Relaxed point defects in BeZn4O5 (Cmc21)

Each is one defect in a periodic cell, named by the atoms that it adds and removes. Nearby atoms may have rearranged, and its site needn't be the most stable one. Unless it was free, the lattice is the bulk crystal's, which may come from another functional.

O in place of one Zn atom (Be8O41Zn31, charge -2), loosely relaxed in r2SCAN:
80
Lattice="-7.9355 -2.6854 -4.9605 7.9355 2.6854 -4.9605 7.9355 -8.0563 0" pbc="T T T"
O 7.931 -6.013 -8.321
O 0.024 -3.383 -8.323
O -1.314 -1.002 -8.066
O 4.788 -6.354 -8.026
O 6.597 -3.692 -7.968
O 3.157 -3.644 -7.98
O 4.758 -1.075 -7.996
O 1.342 -0.998 -8.016
Zn 3.104 -7.171 -7.486
Zn 6.503 -7.192 -7.466
Zn 9.314 -7.169 -7.458
Zn 4.851 -4.474 -7.451
Be 7.945 -4.535 -7.51
Be 0.012 -1.896 -7.514
Zn 6.516 -1.761 -7.507
Zn 1.453 -4.416 -7.435
Zn -3.001 -1.744 -7.373
Zn 3.023 -1.757 -7.341
O 0.073 -2.214 -5.951
O 0.001 -7.422 -5.825
O 8 -4.615 -5.832
O 8.013 0.564 -5.753
O 6.62 -6.778 -5.615
O -4.77 -4.424 -5.586
O 4.781 0.941 -5.553
O 1.306 -9.767 -5.514
O 3.155 -7.122 -5.519
O 9.211 -7.052 -5.489
O 1.369 -4.451 -5.466
O 11.088 -4.48 -5.498
O -1.321 -4.44 -5.473
O 4.757 -4.396 -5.486
O -3.246 -1.786 -5.49
O 6.626 -1.716 -5.517
O 9.323 -1.729 -5.49
O 3.139 -1.666 -5.421
Be 7.928 -6.083 -5.069
Zn 6.509 1.738 -5.108
Zn 3.075 -9.024 -5.021
Be -0.004 -8.905 -5.033
Zn 4.876 -6.373 -5.008
Zn 10.997 -6.416 -4.997
Zn -1.432 -6.328 -4.986
Zn 1.457 -6.34 -5.015
Zn 12.782 -3.651 -5.027
Zn -6.448 -3.624 -5.018
Zn -3.059 -3.607 -5.014
Zn 6.488 -3.628 -5.02
Zn 9.429 -3.609 -4.963
Be 0.027 -3.532 -5.05
Zn 3.051 -3.539 -4.994
Zn 4.87 -0.946 -5.003
Be 7.971 -0.888 -5.004
Zn 11.042 -0.894 -4.989
Zn 0.549 -0.746 -4.865
O 6.685 -8.41 -3.865
O 8.002 -5.903 -3.365
O 0.062 -3.385 -3.327
O 3.083 -9.044 -3.026
O 1.352 -6.382 -3.036
O 11.099 -6.378 -3.03
O 4.727 -6.273 -3.024
O 6.612 -3.656 -3.017
O 3.142 -3.615 -3.016
O 9.311 -3.64 -2.982
O 1.278 -0.989 -2.971
O 4.835 -0.956 -3.03
Zn 6.502 -6.94 -2.589
Zn -3.19 -1.859 -2.599
Zn 3.071 -1.676 -2.628
O -1.346 -1.263 -2.648
Zn 3.083 -7.16 -2.508
Zn 9.354 -7.124 -2.545
Zn 1.482 -4.486 -2.512
Be 7.969 -4.491 -2.544
Zn 4.844 -4.383 -2.536
Zn 6.524 -1.744 -2.492
Be 0.088 -1.975 -2.437
O 6.596 -7.061 -0.61
O 4.795 -4.429 -0.554

O in place of one Zn atom (Be8O41Zn31, charge -4), loosely relaxed in r2SCAN:
80
Lattice="-7.9355 -2.6854 -4.9605 7.9355 2.6854 -4.9605 7.9355 -8.0563 0" pbc="T T T"
O 8.012 -5.984 -8.363
O 0.043 -3.411 -8.28
O 4.672 -6.372 -8.217
O -1.302 -1.027 -8.108
O 6.587 -3.695 -7.95
O 1.36 -1.034 -7.988
O 4.755 -1.02 -7.976
O 3.259 -3.683 -7.91
Zn 6.451 -7.189 -7.726
Zn 3.107 -7.197 -7.484
Zn 9.309 -7.183 -7.478
Be 7.948 -4.526 -7.461
Be 0.016 -1.918 -7.506
Zn 6.478 -1.785 -7.474
Zn 1.517 -4.403 -7.411
Zn -3.013 -1.755 -7.439
Zn 3.062 -1.787 -7.321
Zn 4.973 -4.694 -7.186
O 6.35 -6.08 -6.205
O 0.04 -2.25 -5.944
O 0.04 -7.393 -5.789
O 8.084 -4.516 -5.815
O 8.12 0.517 -5.697
O 9.131 -7.053 -5.554
O 1.331 -9.79 -5.511
O 3.21 -7.144 -5.507
O 11.086 -4.533 -5.548
O -4.729 -4.421 -5.529
O -3.2 -1.751 -5.533
O 6.64 -1.7 -5.484
O -1.332 -4.461 -5.441
O 1.355 -4.439 -5.438
O 9.38 -1.74 -5.419
O 3.094 -1.628 -5.403
O 4.69 0.901 -5.441
O 4.712 -4.273 -5.265
Zn 12.78 -3.643 -5.191
Zn 6.497 1.683 -5.221
Be 7.665 -6.323 -5.111
Zn 3.082 -9.059 -5.032
Be 0.026 -8.887 -5.04
Zn 5.069 -6.747 -4.951
Zn -1.447 -6.374 -4.958
Zn 10.889 -6.444 -4.996
Zn 1.509 -6.328 -5.002
Zn 6.539 -3.668 -5.006
Zn -6.423 -3.634 -4.986
Zn -3.031 -3.56 -4.991
Be 0.001 -3.551 -5.029
Zn 4.856 -0.987 -4.969
Be 8.017 -0.908 -4.962
Zn 9.486 -3.637 -4.898
Zn 2.996 -3.486 -4.929
Zn 11.124 -0.914 -4.931
Zn 0.466 -0.775 -4.854
O 6.852 -7.692 -4.535
O 7.998 -5.874 -3.279
O 0.002 -3.36 -3.293
O 3.096 -9.077 -3.046
O 4.762 -6.386 -2.989
O 11.069 -6.408 -3.019
O 1.355 -6.339 -3.041
O 6.632 -3.644 -2.989
O 1.237 -0.988 -2.971
O 4.816 -0.991 -2.989
O 3.097 -3.612 -2.948
O 9.327 -3.625 -2.923
Zn 4.848 -4.455 -2.7
Zn 6.563 -7.257 -2.643
Zn 3.03 -1.685 -2.568
Zn 3.049 -7.177 -2.541
Zn 9.304 -7.121 -2.549
Be 7.964 -4.498 -2.501
Zn -3.151 -1.804 -2.522
Zn 6.523 -1.763 -2.467
Zn 1.433 -4.463 -2.445
Be -0.007 -1.933 -2.384
O -1.387 -1.165 -2.369
O 4.813 -4.413 -0.671
O 6.634 -7.048 -0.552

O in place of one Zn atom (Be8O41Zn31, charge -1, atomic moments summing to 0.9 μB), loosely relaxed in r2SCAN:
80
Lattice="-7.9355 -2.6854 -4.9605 7.9355 2.6854 -4.9605 7.9355 -8.0563 0" pbc="T T T"
O 7.917 -6.016 -8.307
O 0.016 -3.368 -8.342
O 4.797 -6.36 -8.001
O 3.145 -3.664 -7.978
O 6.593 -3.684 -7.964
O -1.309 -1.006 -8.009
O 1.35 -0.987 -8.009
O 4.776 -1.021 -7.979
Zn 3.098 -7.155 -7.477
Zn 9.319 -7.144 -7.477
Zn 4.853 -4.476 -7.457
Be 7.937 -4.539 -7.497
Be 0.026 -1.898 -7.497
Zn 6.516 -1.765 -7.498
Zn 6.506 -7.197 -7.421
Zn 1.428 -4.436 -7.447
Zn 3.047 -1.778 -7.416
Zn -3.003 -1.75 -7.372
O 0.131 -2.209 -5.945
O -0.014 -7.431 -5.819
O 7.995 -4.647 -5.816
O 7.96 0.614 -5.804
O 6.599 -6.789 -5.568
O 1.321 -9.76 -5.498
O 3.147 -7.108 -5.509
O 9.249 -7.058 -5.492
O 1.362 -4.455 -5.466
O -4.775 -4.411 -5.532
O -1.325 -4.428 -5.492
O 4.752 -4.366 -5.49
O 11.095 -4.436 -5.49
O -3.217 -1.773 -5.474
O 6.591 -1.702 -5.511
O 9.291 -1.704 -5.515
O 3.08 -1.646 -5.455
O 4.79 0.963 -5.524
Be 0.016 -3.524 -5.067
Zn 3.083 -9.003 -5.006
Be -0.009 -8.905 -5.023
Zn -1.436 -6.317 -4.99
Zn 1.434 -6.344 -5.009
Zn 4.85 -6.326 -5.005
Zn 11.005 -6.345 -4.979
Be 7.935 -6.139 -5.049
Zn -6.475 -3.614 -5.012
Zn -3.044 -3.608 -5.004
Zn 3.043 -3.552 -4.999
Zn 6.495 -3.628 -5.017
Zn 9.409 -3.591 -4.977
Zn 12.804 -3.631 -4.999
Zn 1.158 -0.92 -5.013
Zn 4.838 -0.933 -4.989
Be 7.943 -0.863 -5.027
Zn 11.021 -0.909 -4.991
Zn 6.505 1.744 -5.006
O -1.47 -0.574 -4.115
O 7.962 -5.99 -3.335
O 0.021 -3.339 -3.336
O 3.095 -9.024 -3.021
O 1.339 -6.376 -3.028
O 11.113 -6.371 -3.015
O 4.748 -6.307 -3.018
O 6.604 -3.674 -3.02
O 9.287 -3.674 -2.995
O 3.134 -3.624 -3.021
O 1.307 -0.982 -3.008
O 4.818 -0.957 -3.024
O -1.351 -1.086 -2.75
Zn 6.482 -7.007 -2.562
Zn 3.069 -7.141 -2.499
Zn 9.381 -7.12 -2.518
Zn 1.448 -4.474 -2.541
Be 7.943 -4.526 -2.535
Zn 4.841 -4.404 -2.531
Be 0.089 -1.932 -2.493
Zn -3.213 -1.839 -2.522
Zn 6.523 -1.755 -2.518
Zn 3.091 -1.712 -2.547
O 6.598 -7.086 -0.579
O 4.785 -4.417 -0.551

O in place of one Zn atom (Be8O41Zn31, charge -3, atomic moments summing to 0.9 μB), loosely relaxed in r2SCAN:
80
Lattice="-7.9355 -2.6854 -4.9605 7.9355 2.6854 -4.9605 7.9355 -8.0563 0" pbc="T T T"
O 7.987 -5.982 -8.329
O 0.038 -3.409 -8.299
O 4.765 -6.362 -8.081
O -1.303 -1.028 -8.1
O 3.186 -3.652 -7.953
O 1.36 -1.006 -7.997
O 4.76 -1.029 -7.995
O 6.591 -3.702 -7.937
Zn 6.509 -7.201 -7.617
Zn 3.125 -7.19 -7.47
Be 7.969 -4.514 -7.491
Be 0.022 -1.911 -7.515
Zn 6.495 -1.762 -7.493
Zn 9.323 -7.173 -7.447
Zn 4.863 -4.54 -7.374
Zn 1.476 -4.423 -7.421
Zn -3.011 -1.763 -7.438
Zn 3.047 -1.752 -7.322
O 0.063 -2.225 -5.951
O 6.616 -6.469 -5.869
O 0.016 -7.418 -5.821
O 8.075 -4.539 -5.812
O 8.127 0.523 -5.706
O -4.756 -4.429 -5.606
O -3.286 -1.833 -5.563
O 1.317 -9.771 -5.514
O 3.181 -7.124 -5.5
O 9.162 -7.054 -5.494
O -1.314 -4.463 -5.451
O 11.097 -4.512 -5.501
O 1.365 -4.449 -5.451
O 6.655 -1.718 -5.506
O 9.365 -1.746 -5.466
O 4.717 0.908 -5.47
O 4.765 -4.433 -5.418
O 3.188 -1.722 -5.413
Zn 6.518 1.69 -5.198
Be 7.937 -6.028 -5.104
Zn 12.787 -3.651 -5.09
Zn 3.082 -9.033 -5.015
Be 0.01 -8.897 -5.034
Zn -1.427 -6.36 -4.959
Zn 10.944 -6.444 -4.989
Zn 1.47 -6.341 -5.014
Zn -6.413 -3.617 -4.999
Zn -3.053 -3.617 -5.016
Zn 3.067 -3.581 -4.978
Zn 6.496 -3.639 -5.019
Be 0.019 -3.53 -5.042
Zn 4.892 -0.963 -4.989
Be 8.019 -0.904 -4.982
Zn 11.065 -0.879 -4.966
Zn 4.958 -6.511 -4.932
Zn 9.496 -3.599 -4.909
Zn 0.32 -0.707 -4.854
O 6.457 -8.073 -4.414
O 7.959 -5.928 -3.369
O 0.01 -3.344 -3.311
O 3.099 -9.052 -3.021
O 11.072 -6.386 -3.024
O 1.356 -6.344 -3.04
O 4.747 -6.303 -2.953
O 6.619 -3.658 -3.012
O 3.131 -3.626 -2.995
O 1.217 -0.968 -3.016
O 4.827 -0.996 -3.017
O 9.318 -3.661 -2.945
Zn 3.022 -1.676 -2.662
Zn 6.509 -7.21 -2.611
Zn -3.125 -1.798 -2.561
Zn 3.067 -7.159 -2.506
Zn 9.328 -7.126 -2.545
Be 7.949 -4.525 -2.539
Zn 1.443 -4.445 -2.496
Zn 4.855 -4.405 -2.549
Zn 6.525 -1.759 -2.474
Be 0.012 -1.921 -2.389
O -1.364 -1.142 -2.358
O 4.799 -4.414 -0.559
O 6.616 -7.039 -0.545

O in place of one Zn atom (Be8O41Zn31, charge +1, atomic moments summing to 0.9 μB), loosely relaxed in r2SCAN:
80
Lattice="-7.9355 -2.6854 -4.9605 7.9355 2.6854 -4.9605 7.9355 -8.0563 0" pbc="T T T"
O 7.965 -6.002 -8.288
O -0.016 -3.332 -8.263
O -1.312 -0.947 -8.112
O 4.801 -6.346 -7.991
O 3.148 -3.654 -7.978
O 4.786 -0.981 -7.965
O 6.605 -3.678 -7.942
O 1.327 -1.002 -7.919
Be -0.05 -1.821 -7.662
Zn -3.008 -1.749 -7.668
Zn 3.094 -7.108 -7.503
Zn 6.519 -7.141 -7.476
Zn 9.365 -7.125 -7.461
Zn 4.856 -4.462 -7.463
Be 7.955 -4.53 -7.489
Zn 1.436 -4.435 -7.473
Zn 3.081 -1.774 -7.444
Zn 6.5 -1.777 -7.424
O 0.04 -7.41 -5.796
O 7.974 -4.69 -5.805
O -0.197 -2.05 -5.799
O 8.005 0.6 -5.755
O 6.609 -6.874 -5.552
O -2.62 -1.81 -5.611
O 1.331 -9.783 -5.485
O 3.158 -7.065 -5.519
O 9.272 -7.062 -5.483
O -1.32 -4.458 -5.459
O 4.778 -4.386 -5.487
O 11.087 -4.433 -5.494
O -4.762 -4.344 -5.49
O 1.313 -4.32 -5.478
O 3.059 -1.7 -5.474
O 6.59 -1.704 -5.453
O 9.284 -1.702 -5.459
O 4.749 0.927 -5.447
O -1.381 -1.297 -5.187
Zn 6.505 1.788 -5.197
Be -0.011 -8.885 -5.005
Zn 2.928 -8.868 -4.969
Zn -1.428 -6.375 -4.96
Zn 4.874 -6.303 -4.997
Zn 1.431 -6.248 -4.998
Be 7.957 -6.163 -5.014
Zn -6.493 -3.619 -4.956
Zn 3.079 -3.598 -4.966
Zn 6.513 -3.626 -4.98
Zn 9.397 -3.599 -4.979
Zn 12.789 -3.61 -4.999
Zn 4.822 -0.978 -4.978
Zn 1.353 -0.886 -4.962
Be 7.941 -0.853 -4.985
Zn 11.015 -0.9 -4.991
Zn 11.003 -6.305 -4.944
Zn -3.036 -3.717 -4.949
Be -0.046 -3.631 -4.909
O 7.964 -5.994 -3.329
O -0.019 -3.341 -3.294
O 3.166 -9.064 -3.078
O 1.362 -6.351 -3.016
O 4.78 -6.346 -3.031
O 6.604 -3.689 -2.992
O 9.282 -3.66 -2.991
O 3.141 -3.642 -2.996
O 1.309 -0.995 -3.003
O 4.791 -0.984 -2.993
O 11.102 -6.362 -2.93
O -1.348 -0.986 -2.651
Zn 6.514 -7.116 -2.579
Zn 3.095 -7.149 -2.501
Zn 9.345 -7.141 -2.511
Zn 4.852 -4.457 -2.509
Be 7.949 -4.533 -2.518
Zn 1.44 -4.442 -2.483
Be -0.002 -1.867 -2.474
Zn -3.081 -1.778 -2.496
Zn 6.5 -1.791 -2.498
Zn 3.06 -1.741 -2.509
O 6.599 -7.012 -0.545
O 4.775 -4.392 -0.537

O in place of one Be atom (Be7O41Zn32, charge +2), loosely relaxed in r2SCAN:
80
Lattice="-7.9355 -2.6854 -4.9605 7.9355 2.6854 -4.9605 7.9355 -8.0563 0" pbc="T T T"
O 7.904 -6.141 -8.301
O -0.006 -3.331 -8.291
O 4.787 -6.335 -7.958
O 3.15 -3.678 -7.984
O 6.601 -3.649 -7.952
O -1.352 -1.023 -7.962
O 1.333 -1.023 -7.978
O 4.763 -0.943 -7.987
Zn 3.05 -7.111 -7.455
Zn 1.425 -4.424 -7.466
Be -0.007 -1.879 -7.479
Zn -3.116 -1.8 -7.456
Zn 3.092 -1.795 -7.475
Zn 6.482 -1.697 -7.484
Zn 6.333 -7.277 -7.356
Zn 9.517 -7.276 -7.396
Zn 4.853 -4.432 -7.448
Be 7.925 -4.276 -7.361
O 0.009 -7.123 -5.901
O 7.925 -4.71 -5.815
O 0.001 -2.026 -5.802
O 7.93 0.618 -5.806
O 1.571 -9.929 -5.544
O 3.156 -7.066 -5.48
O 6.595 -7.054 -5.453
O 9.259 -7.06 -5.484
O -4.755 -4.447 -5.512
O 4.782 -4.388 -5.489
O 11.061 -4.401 -5.496
O -1.349 -4.344 -5.479
O 1.34 -4.347 -5.482
O -3.117 -1.685 -5.488
O 3.132 -1.692 -5.51
O 6.588 -1.692 -5.503
O 9.267 -1.698 -5.502
O 4.756 0.957 -5.506
Zn 3.127 -8.947 -4.977
Zn 11.01 -6.283 -4.974
Zn -1.444 -6.243 -4.978
Zn 1.462 -6.245 -4.985
Be 7.931 -6.193 -5.015
Zn -6.478 -3.732 -4.996
Zn -3.091 -3.589 -4.996
Zn 3.077 -3.583 -4.991
Zn 6.472 -3.578 -4.99
Zn 9.373 -3.588 -4.999
Zn 12.729 -3.593 -4.961
Be -0.004 -3.499 -5.008
Zn 11.021 -0.963 -4.992
Zn 1.424 -0.936 -4.961
Zn 4.845 -0.943 -4.987
Be 7.929 -0.854 -5.012
Zn 6.485 1.653 -4.975
Zn 4.846 -6.264 -4.938
Zn -1.401 -0.93 -4.945
O -0.035 -8.929 -4.645
O 7.944 -5.998 -3.319
O -0.006 -3.303 -3.328
O 3.128 -8.997 -3.008
O 1.324 -6.35 -2.995
O 4.803 -6.325 -2.976
O 11.078 -6.322 -3.008
O 3.156 -3.668 -3.02
O 6.594 -3.651 -3.034
O 9.28 -3.643 -3.042
O -1.334 -0.957 -2.97
O 1.335 -0.972 -2.988
O 4.783 -0.988 -3.021
Be 7.942 -4.484 -2.599
Zn 3.084 -7.099 -2.496
Zn 6.525 -7.095 -2.505
Zn 9.365 -7.11 -2.513
Zn 1.431 -4.4 -2.52
Zn 4.87 -4.414 -2.485
Be -0.002 -1.841 -2.517
Zn 3.077 -1.775 -2.517
Zn -3.083 -1.742 -2.512
Zn 6.508 -1.746 -2.499
O 6.419 -7.207 -0.536
O 4.81 -4.404 -0.514

O in place of one Be atom (Be7O41Zn32, charge -2), loosely relaxed in r2SCAN:
80
Lattice="-7.9355 -2.6854 -4.9605 7.9355 2.6854 -4.9605 7.9355 -8.0563 0" pbc="T T T"
O -0.004 -3.373 -8.267
O 4.775 -6.366 -7.971
O 3.102 -3.687 -7.959
O -1.337 -1.047 -7.953
O 1.334 -1.034 -7.954
O 4.751 -0.937 -7.978
O 7.939 -5.99 -7.894
O 6.565 -3.628 -7.828
Zn 6.452 -7.213 -7.5
Zn 9.449 -7.192 -7.507
Zn 3.028 -7.133 -7.483
Zn 4.821 -4.472 -7.51
Be 0.002 -1.905 -7.478
Zn -3.111 -1.783 -7.467
Zn 3.086 -1.792 -7.464
Zn 6.479 -1.698 -7.508
Zn 1.395 -4.528 -7.384
Be 7.932 -4.451 -7.347
O -0.013 -6.811 -6.199
O 0.017 -2.074 -5.806
O 7.935 0.604 -5.81
O 7.922 -4.706 -5.727
O 1.65 -9.99 -5.574
O 4.741 -4.429 -5.55
O 3.135 -7.1 -5.509
O 6.605 -7.081 -5.501
O 9.268 -7.087 -5.504
O -4.748 -4.495 -5.474
O 11.087 -4.428 -5.545
O 3.136 -1.76 -5.492
O -3.085 -1.713 -5.504
O 6.59 -1.661 -5.52
O 9.269 -1.663 -5.517
O 4.736 0.861 -5.484
O -1.359 -4.388 -5.415
O 1.341 -4.41 -5.415
Zn 6.438 -3.578 -5.133
Zn 9.408 -3.578 -5.133
Zn 3.119 -8.999 -4.999
Zn 4.853 -6.313 -5.032
Zn 11.012 -6.298 -5.013
Be 7.939 -6.207 -5.012
Zn -6.493 -3.694 -4.995
Zn 3.064 -3.659 -4.966
Zn 12.806 -3.656 -4.997
Zn -3.091 -3.611 -4.995
Be -0.002 -3.556 -4.997
Zn 11.026 -0.991 -4.967
Zn -1.392 -0.933 -4.99
Zn 1.433 -0.936 -4.994
Be 7.932 -0.855 -5.005
Zn 6.481 1.659 -4.988
Zn -1.352 -6.482 -4.904
Zn 1.347 -6.511 -4.91
Zn 4.839 -0.996 -4.942
O -0.012 -8.115 -4.356
O 7.945 -5.991 -3.356
O -0.002 -3.305 -3.322
O 6.525 -3.627 -3.214
O 9.34 -3.634 -3.213
O 4.809 -6.305 -3.08
O 11.087 -6.333 -3.054
O 3.174 -9.002 -3.014
O 3.181 -3.636 -2.994
O -1.323 -0.992 -3.026
O 1.336 -0.991 -3.026
O 4.8 -0.998 -2.976
O 1.353 -6.31 -2.876
Be 7.931 -4.402 -2.728
Zn 3.129 -7.098 -2.541
Zn 6.544 -7.087 -2.485
Zn 9.333 -7.084 -2.46
Zn 1.444 -4.385 -2.541
Zn 4.907 -4.436 -2.492
Be 0.002 -1.837 -2.534
Zn -3.055 -1.727 -2.479
Zn 3.063 -1.735 -2.472
Zn 6.517 -1.834 -2.424
O 6.327 -7.328 -0.634
O 4.806 -4.436 -0.516

O in place of one Be atom (Be7O41Zn32, charge +1, atomic moments summing to 0.9 μB), loosely relaxed in r2SCAN:
80
Lattice="-7.9355 -2.6854 -4.9605 7.9355 2.6854 -4.9605 7.9355 -8.0563 0" pbc="T T T"
O -0.006 -3.33 -8.287
O 7.922 -6.082 -8.139
O 4.785 -6.335 -7.96
O 3.139 -3.673 -7.993
O 6.594 -3.654 -7.957
O -1.346 -1.023 -7.961
O 1.334 -1.016 -7.973
O 4.768 -0.945 -7.985
Zn 3.049 -7.112 -7.467
Zn 1.422 -4.431 -7.467
Zn 4.842 -4.432 -7.468
Be -0.003 -1.873 -7.479
Zn -3.108 -1.799 -7.46
Zn 3.091 -1.791 -7.477
Zn 6.485 -1.709 -7.491
Zn 6.354 -7.264 -7.367
Zn 9.517 -7.261 -7.38
Be 7.92 -4.367 -7.409
O -0.003 -7.134 -5.915
O 7.914 -4.721 -5.818
O 0.011 -2.035 -5.803
O 7.937 0.634 -5.799
O 1.619 -9.889 -5.552
O 3.163 -7.053 -5.495
O 9.264 -7.067 -5.46
O -4.764 -4.439 -5.503
O -1.347 -4.351 -5.473
O 1.338 -4.358 -5.48
O 4.782 -4.374 -5.507
O 11.037 -4.396 -5.508
O -3.09 -1.692 -5.494
O 3.135 -1.703 -5.512
O 6.592 -1.683 -5.507
O 9.256 -1.697 -5.501
O 4.755 0.94 -5.492
O 6.597 -7.06 -5.449
Zn 3.169 -8.932 -4.976
Zn -1.456 -6.257 -4.98
Zn 1.46 -6.268 -4.99
Zn 4.857 -6.253 -4.971
Zn 11.018 -6.278 -4.977
Be 7.931 -6.194 -5.007
Zn -6.481 -3.673 -4.992
Zn -3.096 -3.59 -4.995
Zn 3.075 -3.589 -4.988
Zn 6.483 -3.574 -5.007
Zn 9.345 -3.596 -5.013
Zn 12.714 -3.589 -4.969
Be -0.002 -3.506 -5.007
Zn 11.004 -0.952 -5.003
Zn 1.431 -0.943 -4.96
Zn 4.846 -0.95 -4.983
Be 7.929 -0.839 -5.012
Zn 6.485 1.679 -4.975
Zn -1.389 -0.93 -4.948
O -0.004 -9.031 -4.526
O 7.94 -5.998 -3.322
O -0.004 -3.302 -3.323
O 3.144 -9 -3.003
O 1.32 -6.353 -3.004
O 4.792 -6.317 -3.011
O 11.088 -6.319 -3.015
O 3.147 -3.662 -3.019
O 6.588 -3.649 -3.048
O 9.276 -3.645 -3.049
O -1.331 -0.959 -2.976
O 1.334 -0.97 -2.99
O 4.783 -0.993 -3.016
Be 7.932 -4.485 -2.593
Zn 3.082 -7.098 -2.511
Zn 6.515 -7.084 -2.502
Zn 9.369 -7.103 -2.509
Zn 1.427 -4.415 -2.517
Zn 4.865 -4.415 -2.499
Be 0.002 -1.834 -2.512
Zn 3.07 -1.766 -2.508
Zn 6.509 -1.75 -2.494
Zn -3.07 -1.743 -2.494
O 6.348 -7.211 -0.574
O 4.793 -4.396 -0.528

O in place of one Be atom (Be7O41Zn32, charge -1, atomic moments summing to 0.9 μB), loosely relaxed in r2SCAN:
80
Lattice="-7.9355 -2.6854 -4.9605 7.9355 2.6854 -4.9605 7.9355 -8.0563 0" pbc="T T T"
O 0.007 -3.346 -8.29
O 4.771 -6.349 -7.954
O 3.143 -3.673 -7.987
O -1.339 -1.036 -7.96
O 1.342 -1.026 -7.972
O 4.776 -0.944 -7.989
O 7.875 -6.016 -7.91
O 6.599 -3.637 -7.908
Zn 9.455 -7.2 -7.503
Zn 3.041 -7.139 -7.471
Zn 4.856 -4.45 -7.497
Be 0.008 -1.882 -7.488
Zn -3.12 -1.792 -7.48
Zn 3.099 -1.781 -7.483
Zn 6.494 -1.709 -7.5
Zn 6.365 -7.261 -7.375
Zn 1.431 -4.455 -7.441
Be 7.913 -4.429 -7.356
O 0.041 -7.048 -6.014
O 0.022 -2.057 -5.815
O 7.947 0.606 -5.819
O 7.924 -4.698 -5.75
O 1.64 -9.954 -5.571
O 3.173 -7.086 -5.502
O 9.267 -7.067 -5.516
O -4.741 -4.485 -5.495
O -1.334 -4.379 -5.457
O 1.36 -4.371 -5.465
O 4.778 -4.39 -5.534
O 11.056 -4.403 -5.542
O -3.078 -1.715 -5.516
O 3.14 -1.729 -5.515
O 6.595 -1.677 -5.513
O 9.268 -1.691 -5.524
O 4.752 0.885 -5.493
O 6.604 -7.073 -5.435
Zn 3.132 -8.991 -5.002
Zn -1.389 -6.377 -4.958
Zn 1.448 -6.334 -4.98
Zn 4.856 -6.27 -4.992
Zn 11.02 -6.288 -5.031
Be 7.95 -6.196 -4.996
Zn -6.478 -3.673 -5.016
Zn -3.082 -3.614 -5.005
Zn 3.086 -3.608 -4.984
Zn 6.468 -3.574 -5.034
Zn 9.387 -3.587 -5.046
Zn 12.77 -3.633 -4.974
Be 0.011 -3.532 -5.011
Zn -1.391 -0.95 -4.973
Zn 4.84 -0.976 -4.964
Zn 11.021 -0.978 -4.999
Zn 1.442 -0.917 -5.004
Be 7.94 -0.849 -5.023
Zn 6.496 1.661 -4.99
O -0.417 -8.602 -4.36
O 7.964 -5.983 -3.339
O 0.013 -3.32 -3.334
O 11.094 -6.323 -3.073
O 6.574 -3.635 -3.096
O 9.312 -3.626 -3.11
O 3.171 -9.002 -3.013
O 1.321 -6.365 -2.984
O 4.804 -6.302 -3.048
O 3.166 -3.655 -3.015
O -1.317 -0.993 -3.014
O 1.34 -0.995 -3.039
O 4.792 -1.001 -3
Be 7.951 -4.442 -2.611
Zn 3.113 -7.098 -2.539
Zn 6.55 -7.091 -2.523
Zn 9.362 -7.101 -2.472
Zn 1.444 -4.428 -2.544
Zn 4.888 -4.428 -2.485
Be 0.014 -1.844 -2.54
Zn 6.519 -1.771 -2.47
Zn -3.054 -1.736 -2.487
Zn 3.062 -1.75 -2.492
O 6.282 -7.324 -0.663
O 4.806 -4.424 -0.516

Zn in place of one O atom (Be8O39Zn33, charge +2), loosely relaxed in r2SCAN:
80
Lattice="-7.9355 -2.6854 -4.9605 7.9355 2.6854 -4.9605 7.9355 -8.0563 0" pbc="T T T"
O 7.945 -6.018 -8.292
O -0.025 -3.283 -8.28
O 4.795 -6.314 -8.045
O 6.585 -3.682 -7.991
O 3.139 -3.614 -7.965
O 4.759 -0.75 -7.978
O 1.329 -0.927 -7.93
O -1.343 -0.939 -7.814
Zn 3.051 -6.964 -7.602
Zn 9.421 -7.033 -7.46
Be 7.928 -4.541 -7.5
Zn 1.414 -4.411 -7.475
Zn 4.837 -4.438 -7.47
Zn 6.533 -1.822 -7.516
Zn -3.072 -1.749 -7.491
Zn 6.488 -7.044 -7.426
Be -0.002 -1.83 -7.43
Zn 3.081 -1.736 -7.45
Zn 5.626 0.617 -6.854
O 0.002 -7.411 -5.82
O 7.902 -4.731 -5.826
O -0.02 -2.047 -5.769
O 7.853 0.674 -5.801
Zn 2.907 -8.843 -5.66
O 3.117 -6.964 -5.595
O 1.255 -9.792 -5.543
O 6.574 -7.06 -5.459
O 9.274 -7.055 -5.462
O 11.047 -4.467 -5.532
O 1.317 -4.365 -5.49
O 4.787 -4.383 -5.504
O 3.161 -1.701 -5.491
O 6.546 -1.661 -5.516
O 9.232 -1.682 -5.486
O -4.818 -4.398 -5.433
O -1.329 -4.394 -5.441
O -3.266 -1.675 -5.319
O 4.839 0.953 -5.176
Zn -3.068 -3.679 -5.078
Zn 9.342 -3.613 -5.05
Zn 12.735 -3.6 -5.061
Be -0.029 -8.872 -5.024
Zn -1.457 -6.336 -5.022
Zn 1.395 -6.264 -4.979
Zn 4.832 -6.273 -4.985
Be 7.904 -6.184 -5.011
Zn -6.525 -3.614 -4.961
Zn 3.065 -3.616 -5.012
Zn 6.497 -3.609 -4.99
Be 0.004 -3.517 -4.984
Zn -1.437 -0.908 -4.999
Zn 1.431 -0.931 -5.023
Zn 10.987 -0.949 -4.975
Be 7.906 -0.818 -5.002
Zn 11.002 -6.308 -4.895
Zn 4.823 -1.038 -4.792
Zn 6.585 1.901 -4.788
Zn -4.154 -1.606 -3.485
O 7.887 -5.99 -3.339
O 0.004 -3.335 -3.293
O 9.217 -3.629 -3.057
O 1.354 -6.402 -2.998
O 4.701 -6.411 -3.018
O 3.128 -3.659 -3.04
O 6.557 -3.677 -3.004
O -1.256 -0.96 -3.009
O 1.395 -1.016 -3.025
O 11.034 -6.31 -2.85
O 4.803 -0.974 -2.838
Zn 3.04 -7.351 -2.556
Zn 9.236 -7.184 -2.614
Be 0.097 -1.845 -2.557
Zn 6.448 -7.1 -2.516
Zn 1.456 -4.488 -2.507
Zn 4.81 -4.484 -2.544
Be 7.908 -4.52 -2.543
Zn 6.559 -1.788 -2.476
Zn 3.083 -1.81 -2.449
O 4.754 -4.387 -0.571
O 6.566 -7.04 -0.531
